Relaxed surfaces of TlCsZnB2O5 (P-1)

Miller indices refer to the conventional cell with roughly a = 6.8 Å, b = 7.3 Å, c = 7.4 Å, alpha = 94.0°, beta = 113.8°, gamma = 78.3°. A slab's termination, or an adsorbate's site, needn't be the most stable one. Unless it was free, the lattice is the bulk crystal's, which may come from another functional.

A (010) slab (8 B, 4 Cs, 20 O, 4 Tl and 4 Zn atoms), relaxed in r2SCAN:
40
Lattice="6.7906 0 0 3.0009 6.8025 0 0 0 28.959" pbc="T T F"
Cs 6.405 1.542 8.331
Tl 8.197 4.872 8.724
O 4.174 3.205 9.034
O 3.591 0.951 9.509
B 3.241 2.326 9.465
O 1.955 2.687 9.801
O 3.128 6.061 10.149
O 6.258 5.496 10.209
Zn 4.517 4.639 10.27
B 3.17 0.033 10.488
B 9.529 6.53 11.377
Zn 1.412 1.956 11.549
O 2.736 0.496 11.701
O 6.48 1.068 11.665
O 3.966 3.907 12.033
B 2.69 4.25 12.395
O 9.108 5.618 12.358
O 1.773 3.348 12.847
Tl 4.502 1.721 13.114
Cs 6.312 5.042 13.639
Cs 1.113 1.438 15.32
Tl 2.922 4.758 15.845
O 5.651 3.132 16.112
O 5.107 0.861 16.601
B 4.735 2.229 16.564
O 3.459 2.572 16.926
O 7.735 5.411 17.294
O 4.689 5.983 17.258
Zn 6.012 4.524 17.41
B 7.687 6.752 17.582
B 4.255 6.447 18.471
O 1.166 0.984 18.75
Zn 2.908 1.84 18.689
O 4.296 0.418 18.81
O 5.47 3.792 19.158
B 4.184 4.154 19.494
O 3.833 5.529 19.45
O 3.251 3.274 19.925
Tl 6.019 1.607 20.235
Cs 7.81 4.938 20.628

A (110) slab (12 B, 6 Cs, 30 O, 6 Tl and 6 Zn atoms), relaxed in r2SCAN:
60
Lattice="7.435 0 0 -2.2442 8.5897 0 0 0 32.5032" pbc="T T F"
Tl 4.82 7.183 8.361
Cs 4.739 2.106 9.763
O 2.918 6.959 9.914
O -0.817 7.286 9.939
B 2.88 5.612 10.196
O 1.781 4.857 10.323
O 4.155 4.974 10.334
O 0.002 0.44 10.733
B -1.021 8.42 10.677
Zn 0.252 5.879 10.786
O 2.328 0.413 11.349
O -1.193 4.686 11.41
B 5.059 5.344 11.352
Zn 3.784 7.868 11.468
B 1.1 8.252 11.992
O 4.549 0.289 12.209
O 4.682 6.318 12.257
O 0.842 6.972 12.376
Cs 0.703 2.71 12.56
Tl 4.355 2.653 13.444
Tl -0.928 6.258 14.006
Cs 2.702 6.02 14.6
O 1.119 0.053 14.917
O 2.506 2.007 15.052
O 6.152 2.451 15.084
B 2.307 0.664 15.219
O 1.13 8.452 15.674
Zn 7.074 0.886 15.824
B 5.915 3.442 16.008
O 4.704 4.06 16.12
O 3.4 8.269 16.383
B 4.434 0.297 16.496
Zn 3.274 2.853 16.679
O -0.46 3.877 16.829
B 0.607 3.076 17.284
O 4.197 1.288 17.42
O 0.407 1.733 17.451
O 1.794 3.687 17.587
Cs 5.403 6.309 17.903
Tl 1.598 6.072 18.497
Tl 5.994 1.087 19.059
Cs 2.21 1.029 19.943
O -0.172 5.357 20.127
O 3.422 6.011 20.246
O 5.799 3.451 20.294
B -0.43 4.077 20.511
Zn 4.32 4.462 21.035
O 1.863 7.644 21.093
O 0.585 3.326 21.154
B 3.046 6.986 21.151
Zn 0.418 6.45 21.717
O 2.912 3.3 21.771
B 1.69 3.91 21.826
O 3.949 7.355 22.169
O -1.111 7.472 22.181
B 5.224 6.717 22.307
O 1.487 5.044 22.564
O 5.186 5.37 22.589
Cs 5.61 1.633 22.74
Tl 3.285 5.147 24.142

A (001) slab (8 B, 4 Cs, 20 O, 4 Tl and 4 Zn atoms), relaxed in r2SCAN with the first 16 atoms held:
40
Lattice="6.7906 0 0 1.4746 7.1105 0 0 0 29.8498" pbc="T T F"
O 1.614 1.524 12.597
O 7.034 6.44 12.708
Cs 5.638 2.863 13.145
Tl 2.241 5.041 13.368
Zn 5.32 6.64 13.583
B 1.999 1.605 13.957
O 3.285 1.269 14.301
O 1.089 2.07 14.858
O 4.964 5.35 14.992
O 2.768 6.151 15.549
B 4.055 5.815 15.893
Zn 0.733 0.78 16.267
Tl 3.812 2.379 16.482
Cs 7.206 4.557 16.705
O 5.81 0.98 17.142
O 4.439 5.896 17.252
Tl 6.454 1.014 8.783
O 5.151 4.998 9.266
O 6.584 3.129 9.69
Cs 2.728 3.441 9.843
B 6.253 4.41 9.832
Zn 4.691 6.635 9.948
O 1.769 0.69 10.357
O 4.861 0.361 10.658
O 7.097 5.177 10.715
B 6.83 6.399 11.35
B 1.93 0.517 11.707
O 3.949 6.436 12.143
O 2.104 0.984 17.707
B 4.124 6.902 18.143
B 6.014 1.02 18.5
O 5.747 2.243 19.134
O 7.982 7.059 19.192
O 4.284 6.73 19.493
Zn 1.362 0.785 19.902
B 6.591 3.01 20.018
Cs 3.325 3.979 20.007
O 6.259 4.291 20.16
O 0.903 2.422 20.584
Tl 6.39 6.405 21.067

A (11-1) slab (12 B, 6 Cs, 30 O, 6 Tl and 6 Zn atoms), relaxed in r2SCAN:
60
Lattice="7.7869 0 0 2.4931 8.5208 0 0 0 30.4747" pbc="T T F"
Tl 6.709 6.543 8.412
O 5.416 4.643 8.623
O 8.945 5.421 8.669
Cs 5.835 1.756 8.939
B 4.144 4.741 9.006
O 3.465 5.982 9.048
B 2.093 6.261 9.233
O 3.469 3.594 9.467
Zn 1.603 3.788 9.546
O 9.529 7.329 10.007
O 8.042 2.819 10.471
Cs 4.349 8.468 10.644
O 6.551 6.488 11.108
B 7.805 3.887 11.303
Zn 8.466 6.672 11.493
O 6.507 4.155 11.748
O 8.859 4.702 11.652
B 5.929 5.447 11.709
Tl 3.608 3.408 12.037
O 4.684 5.552 12.294
O 8.512 7.698 13.157
Tl 7.45 1.176 13.52
O 4.412 8.519 13.67
B 7.309 7.786 13.813
Zn 4.767 6.606 13.931
O 4.238 0.539 13.99
B 2.869 0.79 14.261
O 6.694 6.692 14.354
Cs 8.938 4.742 14.708
O 2.554 1.846 15.064
O 3.69 5.981 15.41
Cs 5.093 3.085 15.766
O 7.337 1.136 16.121
B 3.375 7.037 16.214
Zn 1.477 1.221 16.544
O 9.793 7.288 16.485
B 6.722 0.041 16.662
O 4.326 7.829 16.805
Tl 6.581 6.651 16.955
O 5.519 0.13 17.318
O 1.56 2.275 18.181
Tl 2.636 4.419 18.438
O 7.524 3.672 18.727
B 8.102 2.381 18.766
O 5.172 3.125 18.823
Zn 5.565 1.155 18.982
B 6.226 3.94 19.172
O 7.48 1.339 19.367
Cs 4.388 7.88 19.831
O 5.99 5.008 20.004
O 4.502 0.498 20.468
Zn 4.641 4.039 20.928
O 2.775 4.233 21.007
B 4.151 1.566 21.242
O 2.78 1.845 21.426
B 2.1 3.087 21.469
Cs 8.197 6.072 21.535
O 5.086 2.406 21.805
O 8.615 3.184 21.851
Tl 7.322 1.284 22.063

A (11-1) slab (20 B, 10 Cs, 50 O, 10 Tl and 10 Zn atoms), relaxed in r2SCAN:
100
Lattice="7.7869 0 0 2.4931 8.5208 0 0 0 40.3742" pbc="T T F"
Tl 6.742 6.594 8.414
O 5.453 4.69 8.622
O 8.98 5.48 8.666
Cs 5.864 1.8 8.994
B 4.179 4.788 8.998
O 3.502 6.031 9.047
B 2.132 6.313 9.235
O 3.498 3.641 9.447
Zn 1.632 3.836 9.513
O 9.57 7.378 10.014
O 8.099 2.872 10.473
Cs 4.394 8.517 10.637
O 6.596 6.53 11.104
B 7.859 3.937 11.311
Zn 8.509 6.718 11.504
O 6.556 4.199 11.744
O 8.908 4.753 11.672
B 5.974 5.486 11.702
Tl 3.59 3.474 12.021
O 4.727 5.593 12.284
O 8.555 7.766 13.15
Tl 7.512 1.235 13.507
O 1.964 0.058 13.658
B 7.355 7.848 13.809
Zn 4.814 6.67 13.901
O 4.279 0.596 13.999
B 2.908 0.849 14.264
O 6.741 6.745 14.34
Cs 9.011 4.799 14.784
O 2.587 1.903 15.065
O 3.78 6.061 15.415
Cs 5.155 3.178 15.607
O 7.36 1.189 16.096
B 3.437 7.115 16.21
O 9.851 7.341 16.463
B 6.763 0.085 16.634
Zn 1.493 1.325 16.564
O 4.367 7.927 16.809
Tl 6.558 6.696 16.903
O 5.563 0.147 17.299
O 1.534 2.49 18.114
Tl 3.032 4.457 18.499
O 5.225 3.229 18.616
Zn 5.61 1.315 18.844
B 8.126 2.548 18.784
O 7.527 3.809 18.967
B 6.154 4.04 19.22
O 7.531 1.438 19.319
Cs 4.472 7.974 19.861
O 5.811 5.097 20.008
O 4.55 0.748 20.366
Cs 8.382 6.392 20.513
O 2.829 4.407 21.055
B 4.207 1.805 21.154
O 2.834 2.036 21.408
Zn 4.75 4.531 21.531
B 2.235 3.298 21.59
O 5.136 2.616 21.759
Tl 7.329 1.388 21.875
O 1.04 3.356 22.26
O 4.798 5.698 23.075
Tl 6.296 7.67 23.471
O 8.487 6.439 23.565
B 3.598 5.76 23.74
Zn 8.867 4.521 23.81
O 3.003 7.025 23.911
B 9.417 7.251 24.164
O 3.001 4.656 24.279
Cs 5.206 2.667 24.767
O 9.074 8.306 24.959
O 7.774 3.943 25.309
Cs 1.35 1.047 25.591
O 6.113 7.621 26.035
B 7.453 4.996 26.11
O 6.082 5.249 26.376
Zn 8.04 7.697 26.473
B 5.499 6.519 26.565
O 8.397 5.787 26.716
Tl 2.849 4.611 26.867
O 4.299 6.6 27.224
O 5.634 0.252 28.09
Tl 6.771 2.371 28.353
O 3.805 1.647 28.63
B 4.387 0.359 28.672
O 1.452 1.093 28.702
Zn 4.345 7.648 28.87
B 2.501 1.909 29.063
O 6.258 7.837 29.271
Cs 8.46 5.849 29.737
O 2.262 2.973 29.901
O 3.284 6.988 30.36
Zn 0.942 2.01 30.861
O 6.863 2.205 30.927
B 2.935 8.053 31.139
O 9.352 8.336 31.327
B 6.182 1.057 31.376
Cs 4.497 4.046 31.38
O 1.381 0.366 31.708
O 4.908 1.155 31.753
Tl 6.112 7.772 31.96

A (100) slab (8 B, 4 Cs, 20 O, 4 Tl and 4 Zn atoms), relaxed in r2SCAN with the first 18 atoms held:
40
Lattice="7.2618 0 0 -0.5085 7.4176 0 0 0 26.8873" pbc="T T F"
O 1.868 3.771 11.166
B 7.025 1.713 11.313
Zn 0.32 6.584 11.373
O 6.754 0.493 11.856
Tl 3.611 2.07 11.969
B 0.766 3.919 11.962
O -0.079 2.816 12.185
Cs 3.948 5.753 12.187
O 0.472 5.097 12.6
O 2.648 1.78 14.287
Cs 6.434 1.124 14.7
O 3.199 4.061 14.703
B 2.353 2.958 14.925
Tl 6.77 4.808 14.918
O 3.627 6.384 15.032
Zn 2.8 0.293 15.514
B 3.356 5.164 15.575
O 1.251 3.106 15.721
O 1.52 4.564 8.314
Tl 6.576 0.22 8.38
Cs 4.704 3.819 8.41
O 1.559 6.938 8.523
B 0.978 5.676 8.832
O 2.823 1.716 9.039
Zn 1.416 3.017 9.406
B 2.456 0.484 9.47
O -0.185 5.73 9.595
O 7.104 1.941 9.952
O 2.44 0.139 10.808
O 0.68 6.738 16.079
O 3.278 4.936 16.936
O 3.305 1.147 17.292
B 0.664 6.393 17.417
Zn 1.703 3.86 17.481
O 0.296 5.161 17.849
B 2.142 1.201 18.055
O 1.052 7.357 18.365
Cs 5.678 3.058 18.477
Tl 3.805 6.657 18.507
O 1.6 2.313 18.573

A (-111) slab (12 B, 6 Cs, 30 O, 6 Tl and 6 Zn atoms), relaxed in r2SCAN:
60
Lattice="7.7869 0 0 3.6703 10.0959 0 0 0 31.6612" pbc="T T F"
Cs 6.296 8.556 8.41
O 8.458 7.171 9.549
O 4.003 8.254 10.178
Zn 9.918 8.14 10.273
Tl 4.106 5.671 10.585
B 8.204 6.598 10.767
O 5.774 9.691 10.872
O 6.885 6.312 11.138
B 4.585 9.136 11.118
O 9.26 6.363 11.622
O 9.417 9.446 11.595
O 3.904 9.366 12.327
Cs 1.424 3.336 12.369
B 6.344 6.642 12.411
B 10.322 9.142 12.586
O 5.09 6.136 12.666
Tl 7.257 10.035 12.737
O 7.009 7.444 13.269
Zn 8.918 6.984 13.493
O 3.958 3.281 13.764
O 9.96 8.599 13.78
Zn 5.161 4.744 14.05
O 7.096 4.373 14.209
Tl 6.799 1.819 14.653
B 3.661 2.618 14.91
O 8.939 5.722 14.952
Cs 4.746 8.416 15.146
O 2.297 2.358 15.201
B 7.734 5.106 15.175
O 4.612 2.152 15.785
O 4.856 5.405 15.876
B 1.734 2.451 16.487
O 7.172 5.198 16.46
Cs 8.393 9.237 16.515
O 8.316 1.835 16.709
B 5.807 4.939 16.751
Tl 2.669 5.738 17.008
O 2.372 3.184 17.452
Zn 4.307 2.813 17.612
O 5.51 4.275 17.897
O 10.966 9.053 17.882
Zn 0.55 0.572 18.168
O 2.459 0.113 18.392
Tl 5.881 7.617 18.924
O 4.378 1.421 18.995
B 10.603 8.51 19.075
B 3.124 0.914 19.25
Cs 8.044 4.221 19.293
O 9.234 8.287 19.334
O 7.995 1.194 20.039
O 3.722 8.207 20.066
O 2.583 1.244 20.523
B 8.553 8.517 20.543
O 7.365 7.962 20.79
B 1.264 0.959 20.895
Tl 5.362 1.885 21.076
Zn 11.007 9.512 21.388
O 9.135 9.399 21.483
O 1.01 0.385 22.113
Cs 6.842 9.096 23.251
